Relaxed structures: amorphous SiO2/HfO2 with an oxide layer of 50% Ge and 50% Po

Each slab has the added oxide between SiO2 below and HfO2 above. Learned potentials melted, quenched and relaxed it. DFT then relaxed only its middle, for up to 12 steps.

A slab (Ge4Hf24O112Po4Si24), relaxed in r2SCAN:
168
Lattice="10.5 0 0 0 10.5 0 0 0 29" pbc="T T F"
O 4.05 3.231 5.041
O 6.595 4.036 5.114
O 1.349 4.02 5.293
O 7.47 6.649 5.304
O 6.12 1.372 5.451
O 3.249 5.728 5.524
O 5.039 7.69 5.459
Si 5.555 2.891 5.626
O 9.084 4.483 5.712
O 6.96 9.418 5.661
Si 2.902 4.169 5.774
Si 7.578 5.099 5.878
Si 6.583 7.89 5.94
O 8.576 0.774 6.132
Si 0.034 3.964 6.278
Si 3.808 7.034 6.288
Si 7.029 0.372 6.387
O 2.605 8.134 6.398
O 0.534 10.145 6.63
O 0.008 2.388 6.666
Si 9.966 0.881 6.942
O 5.448 2.96 7.232
Si 1.488 8.949 7.284
O 2.979 3.756 7.365
O 6.995 5.216 7.413
O 0.316 5.029 7.469
O 6.71 7.757 7.565
O 4.504 6.445 7.662
O 0.514 7.755 7.839
O 6.599 0.377 8.011
Si 6.077 6.374 8.132
Si 4.164 3.02 8.189
O 2.411 9.719 8.369
O 9.461 0.794 8.472
Si 0.559 6.25 8.48
O 3.743 1.508 8.597
O 1.32 1.6 9.096
Si 2.583 0.611 9.196
O 2.027 6.192 9.197
Si 6.724 10.269 9.547
O 4.328 3.729 9.633
Si 10.351 1.363 9.707
O 5.947 6.216 9.699
O 9.97 6.227 9.679
O 7.617 8.938 10.014
O 5.242 9.809 10.025
O 9.838 2.817 10.211
O 7.814 4.563 10.244
O 7.327 0.992 10.447
O 2.909 0.164 10.717
Si 2.544 6.666 10.664
O 3.339 8.065 10.708
O 0.028 0.243 10.831
Si 6.576 5.367 10.909
Si 3.995 9.51 11.012
Si 8.922 3.775 11.108
Si 4.095 4.065 11.222
O 3.474 5.557 11.307
Si 10.182 6.411 11.282
O 1.223 6.742 11.626
Ge 7.69 8.12 11.58
O 5.636 4.337 11.718
O 9.348 7.665 11.849
O 9.763 4.938 11.918
O 7.009 6.526 11.943
Si 7.647 1.31 12.019
O 8.061 2.882 12.15
O 3.243 3.096 12.156
Si 0.002 0.296 12.477
O 8.871 0.453 12.612
O 4.445 9.577 12.57
O 6.291 1.02 12.834
O 6.987 8.992 12.886
O 0.776 1.623 12.971
O 0.716 9.448 12.994
Si 5.829 10.039 13.346
Po 1.941 3.038 13.954
Po 1.973 8.649 14.428
O 9.277 3.059 14.473
Po 7.972 4.566 14.695
O 5.628 10.085 14.906
O 9.747 0.136 14.979
O 3.548 2.429 15
O 2.594 10.377 15.096
O 1.323 4.864 15.272
Ge 9.646 1.767 15.625
O 4.197 5.266 15.619
O 3.85 8.249 15.754
O 0.887 2.059 15.915
O 6.576 3.87 15.86
O 0.533 8.3 15.864
O 9.023 5.395 16.187
Hf 4.283 10.34 16.34
Hf 4.553 3.443 16.407
Ge 9.822 9.536 16.352
Ge 4.413 6.756 16.481
O 8.28 8.852 16.623
O 8.375 1.763 16.75
O 5.382 1.574 16.889
O 6.13 6.869 16.907
Po 0.474 5.389 16.96
O 10.437 0.08 17.669
O 2.993 3.139 17.821
O 3.276 6.638 17.827
O 2.893 0.372 17.875
Hf 1.367 1.756 17.945
O 0.203 3.585 17.854
O 5.121 9.505 18.118
Hf 6.998 1.865 18.234
O 8.379 6.913 18.246
Hf 7.042 8.564 18.202
O 7.982 3.698 18.339
O 5.332 4.154 18.338
Hf 6.969 5.464 18.442
O 7.664 10.498 18.542
O 5.817 6.946 19.398
Hf 9.412 0.006 19.648
Hf 3.969 0.093 19.592
O 5.284 1.69 19.573
O 0.102 1.761 19.561
Hf 3.957 3.352 19.648
O 0.028 5.405 19.604
Hf 9.484 3.596 19.687
Hf 3.891 6.986 19.681
O 0.028 8.816 19.678
Hf 9.558 7.128 19.843
O 2.748 1.735 20.12
O 8.133 1.864 20.146
O 7.983 8.68 20.145
O 3.129 5.178 20.186
O 7.978 5.276 20.236
O 3.129 8.79 20.157
O 4.031 0.012 21.83
O 9.279 0.012 21.823
O 4.028 3.508 21.831
O 9.278 3.509 21.826
O 4.026 7.006 21.825
O 9.275 7.008 21.819
O 1.501 0.011 22.024
O 6.748 0.007 22.021
O 1.498 3.509 22.025
O 6.747 3.506 22.023
O 1.494 7.009 22.014
O 6.746 7.008 22.013
Hf 2.615 1.761 22.315
Hf 7.863 1.758 22.308
Hf 2.612 5.26 22.308
Hf 7.862 5.258 22.302
Hf 2.612 8.758 22.306
Hf 7.862 8.757 22.3
Hf 0.025 0.007 23.411
Hf 5.276 0.005 23.415
Hf 0.023 3.509 23.414
Hf 5.276 3.507 23.416
Hf 0.023 7.008 23.406
Hf 5.275 7.006 23.409
O 1.169 1.759 23.838
O 3.978 1.761 23.794
O 6.42 1.755 23.835
O 9.226 1.76 23.786
O 1.167 5.261 23.832
O 3.976 5.261 23.786
O 6.42 5.259 23.83
O 9.225 5.263 23.782
O 1.169 8.755 23.831
O 3.978 8.757 23.781
O 6.421 8.754 23.831
O 9.227 8.759 23.776

A slab (Ge4Hf24O112Po4Si24), relaxed in r2SCAN:
168
Lattice="10.5 0 0 0 10.5 0 0 0 29" pbc="T T F"
O 5.556 5.339 5.115
O 2.915 6.08 5.142
O 4.749 7.971 5.236
O 3.831 10.454 5.155
O 6.627 9.704 5.259
O 1.243 9.675 5.39
Si 4.431 6.442 5.621
O 7.293 3.114 5.668
O 9.223 9.119 5.658
Si 5.069 9.499 5.695
O 1.045 4.351 5.776
O 0.517 7.113 5.774
Si 2.395 0.167 5.953
O 1.891 1.73 6.008
Si 1.555 5.878 6.032
O 9.864 2.401 6.079
Si 6.113 4.17 6.114
Si 0.204 8.68 6.166
Si 7.862 9.688 6.335
Si 0.844 2.901 6.512
Si 8.362 2.306 6.645
O 4.822 3.277 6.586
O 8.015 0.734 6.824
O 4.457 6.346 7.235
O 5.171 9.845 7.294
O 2.683 10.059 7.44
O 6.718 4.893 7.453
O 1.917 5.953 7.613
O 7.599 8.615 7.551
O 0.293 8.938 7.773
O 8.348 3.036 8.116
O 0.941 3.118 8.126
Si 4.509 2.993 8.166
Si 3.371 5.82 8.298
Si 4.021 10.445 8.275
O 3.85 1.557 8.365
Si 7.117 3.914 8.696
O 3.652 4.265 8.715
O 5.897 2.888 8.962
Si 7.497 8.407 9.121
Si 10.412 8.452 9.306
O 8.946 7.756 9.448
O 3.548 6.879 9.503
O 6.192 7.557 9.53
O 4.439 9.915 9.688
Si 0.878 3.037 9.768
O 7.469 9.815 9.911
O 0.826 7.277 9.958
O 7.352 4.618 10.126
O 10.208 1.967 10.169
O 0.602 4.564 10.244
O 0.039 9.801 10.217
Si 4.87 7.176 10.393
O 2.167 2.484 10.707
Si 0.592 6.033 10.98
Si 10.193 0.626 11.1
O 5.166 5.798 11.105
Si 4.641 9.925 11.276
Si 6.344 4.749 11.42
O 4.517 8.313 11.525
Si 7.519 9.917 11.541
O 3.361 0.214 11.825
O 6.021 0.005 11.872
O 8.769 0.417 11.857
O 5.52 3.461 11.912
O 9.776 6.13 11.899
Si 2.362 1.475 12.023
O 1.889 6.043 12.001
O 0.86 0.859 12.23
O 7.721 8.473 12.222
O 7.142 5.382 12.68
O 2.985 2.248 13.331
Po 1.854 4.537 13.394
Po 8.405 6.793 13.369
O 7.316 2.7 13.55
Hf 5.108 3.317 13.849
O 3.757 4.923 13.83
Po 3.047 8.294 13.954
O 5.019 8.45 14.257
O 2.471 10.118 14.516
O 5.266 1.443 14.582
O 0.762 5.505 14.707
Po 7.427 1.964 15.33
O 7.625 6.057 15.278
O 9.913 7.83 15.251
O 7.364 9.119 15.294
Hf 3.493 1.075 15.476
O 2.538 7.364 15.628
O 6.246 3.706 15.696
Ge 5.742 8.697 15.931
O 3.725 3.102 15.956
O 8.665 3.599 16.035
Ge 8.857 8.841 16.22
Hf 0.795 6.804 16.348
O 4.618 10.062 16.261
Si 7.551 4.884 16.369
O 5.204 7.092 16.479
O 9.593 10.408 16.525
O 2.961 1 17.449
Hf 4.703 3.631 17.634
O 6.334 4.982 17.61
O 0.851 5.131 17.631
O 8.664 5.337 17.632
O 0.961 8.364 17.56
O 8.612 8.123 17.74
O 0.428 1.868 17.803
O 6.128 9.036 17.81
O 5.624 1.781 17.851
O 8.472 1.902 17.873
Hf 9.761 3.635 18.047
Ge 4.729 7.054 18.15
Ge 9.702 0.54 18.181
O 3.732 5.603 18.289
Hf 4.562 10.4 18.33
O 3.671 8.407 18.563
O 3.146 3.305 18.962
Hf 1.969 1.687 19.174
Hf 1.974 5.104 19.307
Hf 7.5 8.634 19.319
Hf 1.788 8.789 19.259
O 8.434 10.473 19.345
Hf 7.065 1.867 19.354
Hf 7.421 5.342 19.395
O 0.496 10.484 19.495
O 8.491 3.615 19.615
O 5.839 6.971 19.558
O 3.056 0.039 19.72
O 0.672 3.543 19.74
O 5.912 0.107 19.843
O 5.884 3.555 19.759
O 1.194 6.935 19.811
O 8.377 6.96 19.941
O 1.773 1.752 21.437
O 7.023 1.752 21.435
O 1.775 5.252 21.439
O 7.024 5.254 21.437
O 1.777 8.747 21.442
O 7.025 8.75 21.438
O 4.497 1.76 21.631
O 9.746 1.751 21.629
O 4.495 5.263 21.633
O 9.747 5.255 21.633
O 4.497 8.758 21.632
O 9.748 8.752 21.632
Hf 0.363 0.003 21.92
Hf 5.612 0.008 21.919
Hf 0.362 3.503 21.92
Hf 5.612 3.511 21.919
Hf 0.366 7.004 21.924
Hf 5.614 7.009 21.921
Hf 3.026 1.758 23.021
Hf 8.274 1.751 23.02
Hf 3.026 5.259 23.025
Hf 8.277 5.253 23.022
Hf 3.029 8.756 23.026
Hf 8.278 8.752 23.022
O 1.731 0.008 23.395
O 4.173 0.01 23.444
O 6.979 0.006 23.394
O 9.422 0.002 23.444
O 1.73 3.509 23.395
O 4.173 3.51 23.445
O 6.98 3.507 23.393
O 9.422 3.501 23.443
O 1.735 7.003 23.4
O 6.985 7.004 23.395
O 9.427 7.004 23.45
O 4.178 7.011 23.452

A slab (Ge4Hf24O112Po4Si24), relaxed in r2SCAN:
168
Lattice="10.5 0 0 0 10.5 0 0 0 29" pbc="T T F"
O 7.792 6.409 5.091
O 9.318 0.576 5.204
O 6.5 4.325 5.244
O 5.131 6.697 5.199
O 0.735 9.336 5.228
O 4.4 3.028 5.281
O 9.634 3.344 5.375
O 7.236 1.981 5.529
O 1.735 3.892 5.466
O 2.828 7.731 5.488
O 10.344 5.91 5.582
Si 6.416 5.857 5.665
Si 5.953 2.95 5.846
O 9.013 8.357 5.844
Si 8.843 1.992 5.864
Si 9.833 9.723 5.941
Si 0.259 4.372 5.985
Si 9.035 6.769 6.046
Si 2.049 9.017 6.086
Si 3.193 3.701 6.194
O 2.794 10.474 6.193
Si 3.943 6.858 6.301
O 3.531 5.275 6.675
O 3.059 2.506 7.316
O 6.294 5.914 7.295
O 9.304 1.963 7.433
O 5.747 2.725 7.435
Si 2.815 0.906 7.546
O 4.352 7.884 7.538
O 9.842 10.011 7.541
O 0.318 4.396 7.612
O 8.743 6.346 7.619
O 1.593 8.544 7.568
O 1.346 0.961 8.237
Si 10.226 0.905 8.267
O 3.918 0.04 8.431
Si 7.461 5.685 8.397
O 7.516 4.09 8.714
Si 4.226 8.954 8.749
Si 6.351 3.013 8.892
O 1.424 6.351 9.044
Si 0.694 4.884 9.135
Si 1.584 7.966 9.073
O 5.649 8.876 9.451
O 7.028 1.735 9.591
O 3.05 8.331 9.709
O 9.654 0.996 9.766
O 1.656 3.715 9.764
O 5.197 3.689 9.794
O 7.142 6.453 9.757
O 0.499 8.78 9.971
O 10.004 5.095 10.241
Si 8.181 0.981 10.433
O 7.661 9.967 10.613
O 3.298 1.758 10.859
Si 6.216 9.314 10.894
Si 2.315 3.055 11.095
Si 4.989 3.975 11.38
Si 6.92 6.434 11.359
O 5.174 10.439 11.413
O 3.38 4.231 11.642
Si 0.337 8.703 11.598
O 6.356 7.918 11.741
O 5.784 5.328 11.774
Si 9.887 5.694 11.792
O 0.21 7.108 11.825
O 8.391 1.67 11.904
Si 4.433 1.262 11.962
O 5.396 2.593 12.142
O 8.314 6.037 12.051
O 1.265 2.571 12.212
O 1.712 9.223 12.31
O 9.639 9.523 12.284
O 0.057 4.806 12.923
Po 3.047 6.946 12.867
O 3.786 0.895 13.383
Po 8.896 0.534 13.477
O 7 10.216 13.462
O 3.95 8.469 13.778
Hf 2.519 9.987 13.957
O 4.052 5.664 14.118
Po 0.973 3.272 14.174
O 1.633 7.179 14.194
O 1.256 1.102 14.517
O 9.565 2.752 14.565
O 6.56 6.975 14.833
Ge 6.595 10.392 15.191
O 7.253 1.498 15.347
O 9.332 7.145 15.365
Po 4.831 6.536 15.778
O 1.694 9.437 15.755
Ge 7.792 7.628 15.948
O 7.87 9.389 15.86
O 5.04 9.968 15.853
Hf 0.675 7.444 15.971
Hf 8.629 2.541 16.413
O 5.319 4.716 16.397
O 1.472 2.801 16.522
O 1.249 5.62 16.473
Hf 1.243 0.8 16.701
O 9.8 0.925 16.859
O 8.393 4.478 16.871
O 6.937 7.379 17.461
O 3.393 0.905 17.572
Ge 4.49 10.034 17.563
O 0.079 8.131 17.709
O 3.683 8.515 17.815
O 6.935 2.61 17.94
Hf 1.28 4.367 17.986
O 9.981 3.07 18.111
O 3.309 3.657 18.285
Hf 5.354 4.171 18.314
Ge 8.624 4.343 18.643
O 5.709 0.035 18.697
O 1.325 0.791 18.851
O 4.797 5.98 18.936
O 9.996 5.392 18.983
O 1.894 6.034 19.067
O 7.102 5.127 19.184
Hf 3.066 2.008 19.383
Hf 10.496 7.293 19.447
Hf 6.867 1.412 19.543
Hf 6.721 7.131 19.454
Hf 3.325 7.362 19.479
O 8.581 0.472 19.563
Hf 10.153 1.618 19.552
O 5.061 2.718 19.906
O 8.549 7.901 19.935
O 1.444 3.057 19.985
O 8.498 3.078 20.034
O 5.144 8.245 20.076
O 1.616 8.39 20.068
O 3.303 7.045 21.643
O 6.804 7.044 21.645
O 10.302 7.043 21.643
O 3.3 1.793 21.651
O 6.801 1.794 21.653
O 10.302 1.792 21.652
O 3.299 4.319 21.839
O 6.801 4.32 21.841
O 10.303 4.319 21.841
O 3.307 9.572 21.84
O 6.805 9.573 21.838
O 10.302 9.571 21.841
Hf 1.55 3.202 22.134
Hf 5.05 3.204 22.131
Hf 8.551 3.204 22.133
Hf 1.554 8.456 22.124
Hf 5.055 8.456 22.125
Hf 8.553 8.455 22.127
Hf 3.305 0.539 23.234
Hf 6.804 0.54 23.235
Hf 10.303 0.539 23.235
Hf 3.301 5.792 23.227
Hf 6.802 5.792 23.229
Hf 10.303 5.791 23.229
O 1.55 1.832 23.609
O 5.048 1.836 23.607
O 8.554 1.834 23.607
O 1.551 7.084 23.596
O 5.053 7.087 23.599
O 8.555 7.085 23.601
O 1.553 4.642 23.658
O 5.05 4.646 23.653
O 8.551 4.644 23.656
O 1.555 9.89 23.654
O 5.057 9.893 23.656
O 8.551 9.891 23.659

A slab (Ge4Hf24O112Po4Si24), relaxed in r2SCAN:
168
Lattice="10.5 0 0 0 10.5 0 0 0 29" pbc="T T F"
O 3.676 7.601 5.104
O 3.082 10.198 5.238
O 5.307 5.463 5.319
O 2.122 2.226 5.4
O 2.661 4.949 5.394
O 0.123 4.007 5.596
O 5.762 9.239 5.611
Si 3.829 6.07 5.701
O 0.396 0.261 5.829
O 7.292 7.121 5.844
Si 4.127 9.036 5.783
O 7.866 4.524 5.853
O 8.358 9.813 5.908
Si 1.979 0.696 5.976
O 8.884 2.026 5.954
Si 1.704 3.715 5.957
Si 6.698 5.622 6.2
Si 9.169 3.607 6.278
Si 7.172 8.71 6.277
Si 9.377 0.523 6.406
O 3.804 6.419 7.284
O 4.008 9.13 7.399
O 2.336 0.606 7.571
O 1.901 3.538 7.56
O 6.119 5.39 7.752
O 9.402 3.874 7.863
O 7.287 8.563 7.911
O 9.405 0.626 8.033
O 8.967 6.445 8.147
Si 3.455 10.267 8.395
Si 4.685 5.792 8.475
Si 9.754 5.168 8.768
O 0.86 5.498 8.82
Si 8.414 7.812 8.821
O 4.608 0.813 8.918
Si 2.021 4.369 8.911
O 9.709 8.79 8.982
O 3.593 4.771 9.148
Si 9.65 10.36 9.414
O 5.05 6.842 9.613
O 2.753 9.529 9.629
O 1.51 3.421 10.104
O 0.453 0.358 10.243
O 9.232 4.738 10.245
O 8.4 0.055 10.427
O 7.996 7.542 10.408
Si 4.76 1.245 10.495
O 3.769 2.461 10.767
O 6.185 1.859 10.932
Si 4.811 7.23 11.139
Si 3.072 9.428 11.206
O 4.282 0.003 11.449
O 9.26 2.185 11.367
Si 2.412 3.006 11.365
Si 9.108 3.771 11.55
O 3.391 7.875 11.482
O 5.856 8.425 11.454
Si 0.819 0.508 11.828
Si 7.41 8.212 11.764
Si 8.607 0.568 11.992
O 7.555 3.894 12.122
O 5.143 6.003 12.138
O 1.821 9.779 12.139
O 1.59 1.886 12.204
Si 6.673 2.539 12.344
O 2.638 4.276 12.32
O 8.019 9.448 12.539
O 10.141 4.469 12.647
O 10.039 0.315 12.786
O 7.55 1.32 13.014
O 7.268 7.099 13.163
O 5.46 2.81 13.36
Si 5.697 6.391 13.603
O 1.778 6.448 13.696
Po 1.266 4.436 13.842
O 9.796 8.013 14.148
O 4.936 7.711 14.177
O 5.545 5.207 14.643
O 3.404 10.383 14.6
Ge 8.216 7.604 14.746
Ge 0.686 7.2 14.858
Ge 5.754 3.472 14.984
Po 5.229 9.549 14.964
O 10.001 2.918 15.122
O 7.439 3.169 15.38
O 0.094 5.605 15.351
O 7.961 6.082 15.48
Po 9.188 1.183 15.621
O 0.521 0.47 15.735
O 7.447 8.761 15.779
O 4.572 2.699 15.964
Hf 8.946 4.483 16.079
O 1.265 8.251 16.118
Hf 2.271 10.207 16.235
O 4.164 8.94 16.511
O 2.512 1.353 17.522
O 10.44 4.2 17.522
O 9.237 1.725 17.688
O 7.973 4.203 17.797
O 9.518 6.829 17.834
O 5.42 4.436 17.865
Hf 4.369 2.825 18.015
O 2.629 3.951 18.025
O 6.028 6.969 18.032
O 9.565 9.325 17.994
O 2.616 6.835 18.119
O 2.357 9.358 18.122
O 6.161 9.487 18.126
O 6.267 1.831 18.157
Hf 1.035 2.772 18.255
Hf 0.795 7.888 18.32
Hf 7.749 8.062 18.28
Hf 4.334 7.961 18.401
Ge 7.751 2.634 18.656
Po 9.508 5.296 19.386
O 0.768 1.16 19.547
O 4.236 1.234 19.508
Hf 5.989 5.348 19.496
Hf 2.562 0.139 19.636
Hf 6.061 0.226 19.609
Hf 2.657 5.304 19.586
Hf 9.582 10.483 19.599
O 0.788 6.411 19.743
O 7.789 6.512 19.719
O 7.956 1.219 19.826
O 4.337 6.489 19.896
O 0.96 3.777 20.005
O 0.744 9.109 20.04
O 4.26 9.231 20.008
O 7.849 9.17 20.018
O 7.54 3.761 20.078
O 4.279 3.908 20.052
O 2.54 5.029 21.704
O 6.042 5.031 21.706
O 9.531 5.03 21.707
O 2.538 10.277 21.699
O 6.038 10.28 21.694
O 9.529 10.279 21.696
O 2.543 2.5 21.893
O 6.039 2.503 21.898
O 9.538 2.503 21.895
O 2.541 7.75 21.895
O 6.044 7.749 21.898
O 9.54 7.749 21.895
Hf 0.791 3.616 22.184
Hf 4.291 3.616 22.186
Hf 7.789 3.619 22.189
Hf 0.79 8.864 22.181
Hf 4.293 8.863 22.179
Hf 7.791 8.865 22.179
Hf 2.54 1.027 23.282
Hf 6.039 1.025 23.282
Hf 9.537 1.029 23.282
Hf 2.542 6.279 23.287
Hf 6.043 6.278 23.292
Hf 9.54 6.28 23.291
O 0.791 2.172 23.705
O 4.288 2.172 23.712
O 7.789 2.174 23.712
O 0.792 4.982 23.659
O 4.291 4.982 23.661
O 7.788 4.982 23.669
O 0.791 7.425 23.71
O 4.292 7.424 23.71
O 7.793 7.427 23.714
O 0.783 10.232 23.652
O 4.293 10.229 23.652
O 7.785 10.232 23.654

A slab (Ge4Hf24O112Po4Si24), relaxed in r2SCAN:
168
Lattice="10.5 0 0 0 10.5 0 0 0 30" pbc="T T F"
O 2.317 4.683 5.482
O 10.159 4.002 5.645
O 4.77 3.497 5.676
O 4.715 6.122 5.753
O 7.372 3.883 6.035
Si 3.841 4.795 6.075
O 1.594 2.268 6.256
Si 1.159 3.825 6.271
O 6.919 7.622 6.287
O 6.469 1.469 6.508
O 2.811 0.039 6.629
Si 6.066 3.047 6.559
Si 8.874 3.632 6.596
O 8.157 9.908 6.629
Si 5.41 7.195 6.763
O 4.389 8.449 6.831
O 8.982 2.022 6.89
O 9.612 7.793 7.043
Si 7.846 0.887 7.186
Si 8.081 8.376 7.17
Si 2.26 1.358 7.405
Si 3.17 9.232 7.522
O 3.602 4.779 7.674
O 1.856 8.238 7.689
O 1.033 4.197 7.858
O 8.996 4.578 7.919
O 5.712 3.369 8.131
O 3.384 2.216 8.217
Si 0.318 7.854 8.164
O 5.585 6.609 8.278
O 1.217 0.791 8.508
Si 4.162 3.597 8.616
O 7.567 8.204 8.73
O 7.768 0.681 8.771
Si 10.361 4.846 8.772
O 0.245 6.421 8.938
O 3.718 9.927 8.898
O 10.392 9.069 9.14
Si 6.407 7.316 9.459
Si 0.432 10.483 9.734
O 4.324 4.179 10.123
Si 8.177 1.317 10.199
O 5.581 8.474 10.161
O 9.719 0.861 10.306
O 10.416 4.274 10.256
Si 4.167 9.208 10.314
O 8.223 2.919 10.423
O 6.544 6.031 10.444
O 2.998 8.182 10.626
Si 5.331 5.102 11.093
O 1.157 10.057 11.143
O 7.103 0.754 11.248
Po 2.335 6.278 11.237
Si 9.268 3.801 11.33
O 4.584 10.262 11.508
O 4.322 6.169 11.795
O 8.638 5.058 12.082
O 6.044 4.142 12.167
Si 6.074 10.475 12.206
O 1.08 7.498 12.283
O 10.025 2.87 12.429
Si 0.738 9.088 12.418
O 2.111 4.797 12.636
O 6.89 9.099 12.615
O 9.621 9.09 12.729
O 5.685 0.807 13.546
Si 8.232 9.013 13.556
Po 7.157 5.015 13.675
O 1.567 9.697 13.683
Si 9.849 3.098 14.033
Po 2.902 0.654 14.098
O 8.288 3.496 14.359
Ge 1.982 4.788 14.377
O 8.036 7.704 14.523
O 8.132 10.303 14.538
O 0.348 4.226 14.628
O 10.107 1.646 14.695
O 5.654 4.148 14.762
O 2.39 6.353 14.989
O 3.115 3.58 15.062
O 3.987 9.975 15.288
Po 6.452 0.354 15.546
O 2.136 1.065 15.899
Si 4.535 3.865 15.861
Si 7.765 7.617 16.178
Ge 9.619 1.312 16.357
O 7.835 1.56 16.522
O 6.932 6.272 16.492
O 6.787 8.923 16.607
O 5.078 2.571 16.723
O 4.304 5.232 16.791
O 2.011 8.794 16.777
Hf 2.784 6.803 16.877
O 9.213 7.716 16.874
Ge 2.903 10.333 16.966
O 10.086 10.274 16.987
O 10.455 2.501 17.27
O 1.301 5.609 17.387
Hf 0.103 8.618 17.924
O 4.446 10.365 17.87
O 4.47 7.521 18.068
Hf 5.748 5.876 18.217
O 7.76 3.566 18.437
O 2.061 0.546 18.492
Hf 6.216 2.307 18.454
O 2.551 3.717 18.704
Hf 5.926 9.143 18.714
O 7.015 0.357 18.764
O 1.911 7.441 18.801
Hf 1.026 2.417 18.896
O 6.977 7.401 18.875
O 5.398 4.049 18.954
Ge 0.962 5.705 19.136
O 10.059 6.801 19.264
O 9.575 9.274 19.534
O 0.054 4.214 19.551
O 4.67 1.907 19.891
O 9.843 1.816 19.966
Hf 8.664 3.715 20.141
O 4.557 5.893 20.101
Hf 3.322 0.361 20.172
Hf 8.483 0.372 20.219
Hf 3.771 3.857 20.175
Hf 8.456 7.429 20.23
Hf 3.361 7.527 20.201
O 4.637 9.173 20.237
O 7.758 5.55 20.634
O 2.043 5.665 20.616
O 2.17 2.058 20.702
O 7.363 2.151 20.666
O 7.319 9.138 20.711
O 2.15 9.206 20.738
O 3.317 0.375 22.315
O 8.568 0.368 22.323
O 3.315 3.876 22.32
O 8.566 3.873 22.323
O 3.31 7.383 22.318
O 8.562 7.372 22.322
O 0.791 0.375 22.51
O 6.042 0.374 22.516
O 0.79 3.876 22.511
O 6.042 3.875 22.517
O 0.786 7.377 22.511
O 6.037 7.375 22.514
Hf 1.907 2.126 22.801
Hf 7.157 2.124 22.809
Hf 1.904 5.628 22.802
Hf 7.154 5.626 22.808
Hf 1.906 9.126 22.799
Hf 7.156 9.124 22.807
Hf 4.57 0.373 23.901
Hf 9.825 0.372 23.903
Hf 4.57 3.874 23.904
Hf 9.822 3.873 23.904
Hf 4.567 7.376 23.902
Hf 9.82 7.374 23.904
O 0.471 2.123 24.324
O 3.279 2.127 24.272
O 5.719 2.124 24.33
O 8.531 2.126 24.279
O 0.469 5.625 24.327
O 3.275 5.63 24.273
O 5.715 5.625 24.33
O 8.528 5.626 24.277
O 0.471 9.125 24.326
O 3.277 9.131 24.273
O 5.718 9.122 24.329
O 8.528 9.123 24.28
